Relaxed structures from a DFT study of Ru at the Σ5 (210)[001] symmetric tilt grain boundary in fcc Ir

They can include metastable forms and reference structures, such as a clean host or a free molecule. Learned potentials proposed many of the starting structures, and made any amorphous part.

A periodic cell (Ir149Ru), relaxed in r2SCAN with the first 25 atoms held:
150
Lattice="9.6125 4.2988 0 0 8.5976 0 0 0 26.6006" pbc="T T T"
Ir 0 0.479 1.174
Ir 1.923 4.778 1.174
Ir 5.767 4.778 1.174
Ir 3.845 9.077 1.174
Ir 7.69 9.077 1.174
Ir 0 3.017 1.84
Ir 3.845 3.017 1.84
Ir 1.923 7.316 1.84
Ir 5.767 7.316 1.84
Ir 7.69 11.615 1.84
Ir 0 2.996 24.702
Ir 3.845 2.996 24.702
Ir 1.923 7.295 24.702
Ir 5.767 7.295 24.702
Ir 7.69 11.594 24.702
Ir 0 0.45 25.368
Ir 1.923 4.749 25.368
Ir 5.767 4.749 25.368
Ir 3.845 9.048 25.368
Ir 7.69 9.048 25.368
Ir 1.922 2.208 26.577
Ir 0 6.507 26.577
Ir 3.845 6.507 26.577
Ir 7.69 6.507 26.577
Ir 5.767 10.806 26.577
Ir 1.922 1.3 2.748
Ir 0 5.599 2.748
Ir 7.69 5.599 2.748
Ir 5.768 9.898 2.748
Ir 3.845 5.598 2.75
Ir 1.922 3.858 3.645
Ir 5.768 3.858 3.645
Ir 0 8.157 3.645
Ir 3.845 8.157 3.645
Ir 7.69 8.157 3.645
Ir -0.001 2.157 4.453
Ir 3.845 2.157 4.453
Ir 1.922 6.456 4.453
Ir 5.768 6.456 4.453
Ir 7.69 10.755 4.453
Ir -0.001 4.732 5.327
Ir 3.844 4.732 5.327
Ir 7.689 4.732 5.327
Ir 1.922 9.031 5.327
Ir 5.767 9.031 5.327
Ir 1.922 3.016 6.232
Ir 5.768 3.016 6.232
Ir 0 7.315 6.231
Ir 3.845 7.315 6.231
Ir 7.69 7.315 6.231
Ir 0 1.308 7.009
Ir 1.923 5.606 7.009
Ir 5.766 5.606 7.009
Ir 3.845 9.907 7.01
Ir 7.689 9.905 7.009
Ir 0.001 3.889 7.915
Ir 3.845 3.891 7.914
Ir 7.689 3.889 7.915
Ir 1.923 8.189 7.915
Ir 5.767 8.189 7.915
Ir 1.923 2.167 8.791
Ir 0.001 6.466 8.788
Ir 3.845 6.465 8.79
Ir 7.689 6.466 8.788
Ir 5.766 10.765 8.791
Ir 1.923 4.765 9.597
Ir 5.766 4.765 9.597
Ir 9.608 4.763 9.591
Ir 3.844 9.065 9.595
Ir 7.693 9.062 9.591
Ir 0 3.021 10.492
Ir 3.844 3.014 10.512
Ir 1.924 7.321 10.494
Ir 5.765 7.321 10.494
Ir 7.689 11.619 10.492
Ir 1.926 1.303 11.409
Ir 3.844 5.596 11.405
Ir 7.693 5.604 11.401
Ir 5.762 9.9 11.409
Ir 9.607 9.903 11.401
Ir 1.919 3.847 12.067
Ir 5.769 3.846 12.067
Ir 0 8.148 12.066
Ir 7.689 8.148 12.066
Ir 3.845 8.155 12.068
Ir 0.007 2.093 13.272
Ru 3.845 2.092 13.277
Ir 1.921 6.393 13.272
Ir 5.768 6.393 13.272
Ir 7.682 10.69 13.272
Ir 1.922 3.825 14.472
Ir 5.77 3.824 14.472
Ir 0.002 8.127 14.473
Ir 3.846 8.133 14.472
Ir 7.691 8.127 14.473
Ir 1.927 1.286 15.133
Ir 3.846 5.58 15.136
Ir 7.695 5.588 15.141
Ir 5.765 9.884 15.133
Ir 9.609 9.887 15.141
Ir 0.001 3.004 16.047
Ir 3.846 2.995 16.026
Ir 1.925 7.303 16.046
Ir 5.767 7.303 16.046
Ir 7.69 11.601 16.047
Ir 1.924 4.743 16.94
Ir 5.767 4.743 16.94
Ir 9.609 4.742 16.947
Ir 3.845 9.043 16.943
Ir 7.694 9.04 16.947
Ir 1.924 2.145 17.749
Ir 3.845 6.443 17.75
Ir 5.766 10.743 17.749
Ir 0.001 6.444 17.752
Ir 7.689 6.444 17.752
Ir 0.002 3.868 18.626
Ir 3.846 3.87 18.627
Ir 7.69 3.868 18.626
Ir 1.924 8.168 18.625
Ir 5.768 8.168 18.625
Ir 0 1.285 19.529
Ir 1.923 5.583 19.529
Ir 5.767 5.583 19.529
Ir 3.845 9.884 19.529
Ir 7.689 9.882 19.529
Ir 1.923 2.993 20.307
Ir 5.769 2.993 20.307
Ir 0.001 7.291 20.308
Ir 3.846 7.292 20.308
Ir 7.691 7.292 20.308
Ir 0 4.708 21.212
Ir 3.845 4.708 21.213
Ir 7.69 4.708 21.212
Ir 1.922 9.007 21.212
Ir 5.767 9.007 21.212
Ir 0 2.133 22.087
Ir 3.845 2.133 22.087
Ir 1.922 6.432 22.087
Ir 5.768 6.432 22.087
Ir 7.691 10.731 22.087
Ir 1.922 3.833 22.894
Ir 5.768 3.833 22.894
Ir 0 8.132 22.895
Ir 3.845 8.132 22.894
Ir 7.69 8.132 22.894
Ir 1.922 1.276 23.791
Ir 0 5.575 23.79
Ir 3.845 5.574 23.788
Ir 7.69 5.575 23.79
Ir 5.768 9.874 23.79

A slab (Ir149Ru), relaxed in r2SCAN with the first 25 atoms held:
150
Lattice="9.6125 4.2988 0 0 8.5976 0 0 0 38" pbc="T T F"
Ir 3.841 2.992 17.566
Ir 1.919 7.29 17.566
Ir 5.764 7.291 17.566
Ir 9.609 7.291 17.566
Ir 7.686 11.589 17.566
Ir 1.919 4.738 18.228
Ir 5.764 4.738 18.228
Ir 9.609 4.738 18.228
Ir 3.841 9.037 18.228
Ir 7.686 9.037 18.228
Ir 1.919 2.225 19.44
Ir 3.841 6.523 19.44
Ir 7.686 6.523 19.44
Ir 5.764 10.822 19.44
Ir 9.609 10.822 19.44
Ir 1.919 4.814 20.633
Ir 5.764 4.814 20.633
Ir 9.609 4.814 20.633
Ir 3.841 9.113 20.633
Ir 7.686 9.113 20.633
Ir 3.841 3.043 21.301
Ir 1.919 7.341 21.301
Ir 5.764 7.341 21.301
Ir 9.609 7.341 21.301
Ir 7.686 11.64 21.301
Ir 0.003 2.107 6.504
Ir 3.845 2.125 6.51
Ir 1.929 6.418 6.502
Ir 5.761 6.419 6.502
Ir 7.687 10.705 6.504
Ir 1.928 3.822 7.248
Ir 5.759 3.822 7.248
Ir 3.843 8.13 7.245
Ir 7.691 8.119 7.244
Ir 9.609 12.417 7.244
Ir 1.928 1.234 8
Ir 0.001 5.522 7.988
Ir 3.844 5.515 7.995
Ir 7.687 5.522 7.988
Ir 5.76 9.832 8
Ir 0.001 3.007 8.927
Ru 3.844 3.013 8.916
Ir 1.922 7.306 8.928
Ir 5.765 7.306 8.928
Ir 7.686 11.605 8.927
Ir 1.934 4.716 9.796
Ir 5.753 4.716 9.796
Ir 9.61 4.727 9.801
Ir 3.843 9.035 9.795
Ir 7.689 9.026 9.801
Ir 1.928 2.126 10.607
Ir 3.843 6.417 10.612
Ir 7.69 6.425 10.611
Ir 5.758 10.724 10.607
Ir 9.608 10.723 10.612
Ir 0 3.847 11.489
Ir 3.843 3.841 11.486
Ir 7.685 3.847 11.489
Ir 1.921 8.145 11.489
Ir 5.764 8.146 11.489
Ir 1.918 5.557 12.365
Ir 5.765 5.558 12.365
Ir 9.605 5.558 12.371
Ir 3.841 9.86 12.365
Ir 7.69 9.857 12.371
Ir 1.92 2.973 13.169
Ir 5.765 2.973 13.169
Ir 3.842 7.272 13.169
Ir 7.687 7.272 13.171
Ir 9.61 11.571 13.171
Ir 3.842 4.7 14.089
Ir 7.686 4.699 14.085
Ir 1.919 8.998 14.085
Ir 5.764 8.999 14.085
Ir 9.61 8.997 14.084
Ir 3.842 2.119 14.94
Ir 1.919 6.417 14.939
Ir 5.765 6.417 14.94
Ir 9.609 6.416 14.941
Ir 7.687 10.715 14.941
Ir 1.918 3.819 15.751
Ir 5.766 3.819 15.751
Ir 3.842 8.118 15.751
Ir 7.687 8.117 15.752
Ir 9.61 12.416 15.752
Ir 1.918 1.273 16.656
Ir 3.841 5.571 16.655
Ir 7.686 5.572 16.657
Ir 5.763 9.871 16.657
Ir 9.609 9.87 16.657
Ir 1.919 1.323 22.217
Ir 3.841 5.621 22.217
Ir 7.686 5.621 22.217
Ir 5.763 9.92 22.217
Ir 9.608 9.92 22.217
Ir 1.92 3.885 23.097
Ir 5.765 3.884 23.097
Ir 3.842 8.183 23.097
Ir 7.687 8.183 23.097
Ir 9.61 12.482 23.098
Ir 3.841 2.182 23.914
Ir 1.919 6.48 23.914
Ir 5.764 6.48 23.914
Ir 9.609 6.481 23.914
Ir 7.686 10.779 23.914
Ir 3.842 4.752 24.798
Ir 7.687 4.752 24.798
Ir 1.92 9.051 24.798
Ir 5.765 9.051 24.798
Ir 9.61 9.051 24.798
Ir 1.919 3.038 25.672
Ir 5.764 3.038 25.672
Ir 3.841 7.336 25.672
Ir 7.686 7.337 25.672
Ir 9.609 11.635 25.672
Ir 1.92 5.63 26.498
Ir 5.765 5.63 26.498
Ir 9.61 5.63 26.498
Ir 3.842 9.928 26.498
Ir 7.687 9.928 26.498
Ir 3.842 3.906 27.381
Ir 7.687 3.906 27.381
Ir 1.919 8.205 27.381
Ir 5.764 8.205 27.381
Ir 9.609 8.205 27.381
Ir 1.921 2.207 28.215
Ir 3.843 6.506 28.215
Ir 7.688 6.506 28.215
Ir 5.766 10.805 28.215
Ir 9.611 10.805 28.215
Ir 1.919 4.79 29.068
Ir 5.764 4.79 29.068
Ir 9.609 4.79 29.068
Ir 3.842 9.089 29.068
Ir 7.687 9.089 29.068
Ir -0.001 3.008 30.01
Ir 3.844 3.008 30.01
Ir 1.922 7.307 30.01
Ir 5.767 7.307 30.011
Ir 7.689 11.606 30.01
Ir 1.921 1.306 30.763
Ir 3.843 5.605 30.763
Ir 7.688 5.605 30.763
Ir 5.766 9.904 30.763
Ir 9.611 9.904 30.763
Ir 1.922 3.89 31.499
Ir 5.767 3.89 31.499
Ir 0 8.189 31.499
Ir 3.845 8.189 31.499
Ir 7.69 8.189 31.499

A slab (Ir149Ru), relaxed in r2SCAN with the first 25 atoms held:
150
Lattice="9.6125 4.2988 0 0 8.5976 0 0 0 38" pbc="T T F"
Ir 3.841 2.992 17.566
Ir 1.919 7.29 17.566
Ir 5.764 7.291 17.566
Ir 9.609 7.291 17.566
Ir 7.686 11.589 17.566
Ir 1.919 4.738 18.228
Ir 5.764 4.738 18.228
Ir 9.609 4.738 18.228
Ir 3.841 9.037 18.228
Ir 7.686 9.037 18.228
Ir 1.919 2.225 19.44
Ir 3.841 6.523 19.44
Ir 7.686 6.523 19.44
Ir 5.764 10.822 19.44
Ir 9.609 10.822 19.44
Ir 1.919 4.814 20.633
Ir 5.764 4.814 20.633
Ir 9.609 4.814 20.633
Ir 3.841 9.113 20.633
Ir 7.686 9.113 20.633
Ir 3.841 3.043 21.301
Ir 1.919 7.341 21.301
Ir 5.764 7.341 21.301
Ir 9.609 7.341 21.301
Ir 7.686 11.64 21.301
Ir 0 2.116 6.498
Ir 3.845 2.116 6.498
Ir 1.922 6.415 6.498
Ir 5.767 6.415 6.498
Ir 7.689 10.713 6.498
Ir 1.921 3.824 7.243
Ir 5.766 3.824 7.243
Ir 3.843 8.123 7.243
Ir 7.688 8.123 7.243
Ir 9.611 12.421 7.243
Ir 1.921 1.226 7.984
Ir 3.843 5.525 7.985
Ir 7.688 5.525 7.984
Ir 5.766 9.824 7.984
Ir 9.611 9.824 7.984
Ir 3.843 3.009 8.925
Ir 1.92 7.308 8.925
Ir 5.766 7.308 8.925
Ir 9.61 7.308 8.925
Ir 7.688 11.607 8.925
Ir 1.92 4.729 9.799
Ir 5.765 4.729 9.799
Ir 9.61 4.729 9.799
Ir 3.843 9.027 9.799
Ir 7.688 9.027 9.799
Ir 1.92 2.124 10.61
Ir 3.843 6.423 10.61
Ir 7.688 6.423 10.61
Ir 5.765 10.722 10.61
Ir 9.61 10.722 10.61
Ir 3.842 3.847 11.49
Ir 7.687 3.847 11.49
Ir 1.92 8.146 11.49
Ir 5.765 8.146 11.49
Ir 9.61 8.146 11.49
Ir 1.919 5.561 12.368
Ir 5.764 5.561 12.368
Ir 9.609 5.561 12.368
Ir 3.841 9.86 12.368
Ir 7.686 9.86 12.368
Ir 1.92 2.974 13.17
Ir 5.765 2.974 13.17
Ir 3.842 7.273 13.17
Ir 7.687 7.273 13.17
Ir 9.61 11.572 13.17
Ir 3.842 4.7 14.085
Ir 7.687 4.7 14.085
Ir 1.919 8.999 14.085
Ir 5.764 8.999 14.085
Ir 9.609 8.999 14.085
Ir 3.842 2.119 14.941
Ir 1.919 6.418 14.941
Ir 5.764 6.418 14.941
Ir 9.61 6.418 14.941
Ir 7.687 10.716 14.941
Ir 1.919 3.819 15.751
Ir 5.764 3.819 15.751
Ir 3.842 8.118 15.751
Ir 7.687 8.118 15.751
Ir 9.609 12.417 15.751
Ir 1.918 1.273 16.656
Ir 3.841 5.572 16.656
Ir 7.686 5.572 16.657
Ir 5.763 9.871 16.657
Ir 9.608 9.871 16.657
Ir 1.919 1.323 22.217
Ir 3.841 5.623 22.214
Ir 7.686 5.621 22.218
Ir 5.763 9.92 22.217
Ir 9.609 9.92 22.218
Ir 1.919 3.885 23.098
Ir 5.765 3.885 23.098
Ir 3.842 8.184 23.097
Ir 7.687 8.184 23.097
Ir 9.61 12.482 23.097
Ir 3.841 2.183 23.914
Ir 1.919 6.48 23.914
Ir 5.763 6.48 23.914
Ir 9.609 6.48 23.914
Ir 7.686 10.779 23.914
Ir 3.842 4.754 24.794
Ir 7.687 4.751 24.798
Ir 9.61 9.05 24.798
Ir 1.92 9.051 24.798
Ir 5.765 9.051 24.798
Ir 1.92 3.038 25.674
Ir 5.762 3.038 25.674
Ir 3.841 7.336 25.672
Ir 7.686 7.336 25.673
Ir 9.609 11.635 25.673
Ir 1.921 5.628 26.499
Ir 5.763 5.628 26.499
Ir 9.606 5.628 26.495
Ir 3.842 9.928 26.497
Ir 7.691 9.927 26.494
Ir 3.842 3.899 27.395
Ir 7.686 3.906 27.381
Ir 1.919 8.205 27.381
Ir 5.765 8.205 27.381
Ir 9.61 8.205 27.381
Ir 1.925 2.207 28.217
Ir 3.843 6.503 28.214
Ir 7.69 6.508 28.215
Ir 5.761 10.805 28.217
Ir 9.608 10.806 28.215
Ir 1.923 4.786 29.07
Ir 5.76 4.786 29.07
Ir 9.61 4.791 29.068
Ir 3.842 9.101 29.066
Ir 7.686 9.09 29.068
Ir 0.007 3.008 30.019
Ru 3.844 3.017 29.987
Ir 1.923 7.307 30.008
Ir 5.766 7.307 30.008
Ir 7.681 11.605 30.02
Ir 1.932 1.314 30.755
Ir 3.843 5.606 30.756
Ir 7.689 5.604 30.759
Ir 5.754 9.912 30.755
Ir 9.61 9.902 30.759
Ir 1.953 3.877 31.49
Ir 5.736 3.877 31.49
Ir 3.845 8.21 31.496
Ir 7.691 8.184 31.496
Ir 9.611 12.482 31.496

A slab (Ir149Ru), relaxed in r2SCAN with the first 25 atoms held:
150
Lattice="9.6125 4.2988 0 0 8.5976 0 0 0 38" pbc="T T F"
Ir 3.841 2.992 17.566
Ir 1.919 7.29 17.566
Ir 5.764 7.291 17.566
Ir 9.609 7.291 17.566
Ir 7.686 11.589 17.566
Ir 1.919 4.738 18.228
Ir 5.764 4.738 18.228
Ir 9.609 4.738 18.228
Ir 3.841 9.037 18.228
Ir 7.686 9.037 18.228
Ir 1.919 2.225 19.44
Ir 3.841 6.523 19.44
Ir 7.686 6.523 19.44
Ir 5.764 10.822 19.44
Ir 9.609 10.822 19.44
Ir 1.919 4.814 20.633
Ir 5.764 4.814 20.633
Ir 9.609 4.814 20.633
Ir 3.841 9.113 20.633
Ir 7.686 9.113 20.633
Ir 3.841 3.043 21.301
Ir 1.919 7.341 21.301
Ir 5.764 7.341 21.301
Ir 9.609 7.341 21.301
Ir 7.686 11.64 21.301
Ir -0.001 2.118 6.495
Ir 3.844 2.119 6.495
Ir 1.922 6.417 6.495
Ir 5.767 6.417 6.495
Ir 7.689 10.716 6.495
Ir 1.92 3.826 7.241
Ir 5.765 3.826 7.241
Ir 3.843 8.125 7.241
Ir 7.688 8.125 7.24
Ir 9.61 12.424 7.241
Ir 1.921 1.228 7.982
Ir 3.843 5.527 7.982
Ir 7.688 5.527 7.982
Ir 5.766 9.826 7.982
Ir 9.611 9.826 7.982
Ir 3.843 3.011 8.923
Ir 1.92 7.31 8.923
Ir 5.765 7.31 8.923
Ir 9.61 7.31 8.923
Ir 7.688 11.609 8.923
Ir 1.92 4.73 9.797
Ir 5.765 4.731 9.797
Ir 9.61 4.731 9.797
Ir 3.843 9.029 9.797
Ir 7.688 9.029 9.797
Ir 1.92 2.126 10.609
Ir 3.842 6.425 10.609
Ir 7.687 6.425 10.608
Ir 5.765 10.724 10.609
Ir 9.61 10.724 10.609
Ir 3.842 3.849 11.488
Ir 7.687 3.849 11.488
Ir 1.919 8.147 11.488
Ir 5.764 8.147 11.488
Ir 9.609 8.148 11.488
Ir 1.919 5.563 12.366
Ir 5.764 5.563 12.366
Ir 9.609 5.563 12.366
Ir 3.841 9.862 12.366
Ir 7.686 9.861 12.366
Ir 1.92 2.976 13.169
Ir 5.765 2.976 13.169
Ir 3.842 7.274 13.169
Ir 7.687 7.274 13.169
Ir 9.61 11.573 13.169
Ir 3.842 4.701 14.084
Ir 7.687 4.701 14.084
Ir 1.919 9 14.084
Ir 5.764 9 14.084
Ir 9.609 9 14.084
Ir 3.842 2.12 14.94
Ir 1.919 6.418 14.94
Ir 5.764 6.419 14.94
Ir 9.609 6.419 14.94
Ir 7.687 10.717 14.94
Ir 1.919 3.82 15.751
Ir 5.764 3.82 15.751
Ir 3.842 8.118 15.75
Ir 7.687 8.119 15.751
Ir 9.609 12.417 15.751
Ir 1.918 1.273 16.656
Ir 3.841 5.572 16.656
Ir 7.686 5.572 16.656
Ir 5.763 9.871 16.656
Ir 9.608 9.871 16.656
Ir 1.919 1.324 22.219
Ir 3.842 5.622 22.217
Ir 7.686 5.622 22.217
Ir 5.763 9.921 22.217
Ir 9.608 9.92 22.218
Ir 1.92 3.885 23.098
Ir 5.766 3.885 23.097
Ir 3.842 8.185 23.098
Ir 7.686 8.184 23.097
Ir 9.61 12.483 23.098
Ir 3.841 2.183 23.915
Ir 1.919 6.482 23.911
Ir 5.764 6.482 23.914
Ir 9.608 6.482 23.915
Ir 7.686 10.78 23.914
Ir 3.844 4.753 24.8
Ir 7.687 4.754 24.798
Ir 1.92 9.052 24.8
Ir 5.765 9.052 24.798
Ir 9.608 9.052 24.799
Ir 1.919 3.04 25.673
Ir 5.763 3.039 25.673
Ir 3.842 7.338 25.674
Ir 7.686 7.338 25.673
Ir 9.608 11.637 25.674
Ir 1.92 5.633 26.487
Ir 5.764 5.63 26.498
Ir 9.61 5.631 26.499
Ir 3.842 9.93 26.499
Ir 7.688 9.929 26.498
Ir -0.001 3.908 27.383
Ir 3.839 3.908 27.382
Ir 7.688 3.907 27.382
Ir 1.919 8.205 27.385
Ir 5.763 8.206 27.382
Ir 1.921 2.208 28.217
Ir 0.001 6.503 28.215
Ir 3.84 6.504 28.215
Ir 7.684 6.505 28.215
Ir 5.769 10.804 28.215
Ir 1.919 4.782 29.092
Ir 5.764 4.789 29.067
Ir 9.608 4.794 29.071
Ir 3.843 9.093 29.071
Ir 7.687 9.088 29.068
Ir 0.016 3.014 30.022
Ir 3.827 3.014 30.022
Ir 1.922 7.296 30.017
Ir 5.767 7.312 30.009
Ir 7.689 11.611 30.009
Ir 1.921 1.314 30.759
Ir 0.002 5.599 30.76
Ir 3.84 5.599 30.761
Ir 7.69 5.61 30.764
Ir 5.763 9.909 30.765
Ru 1.922 3.893 31.506
Ir 5.763 3.892 31.498
Ir 0 8.189 31.5
Ir 3.845 8.189 31.5
Ir 7.694 8.19 31.498
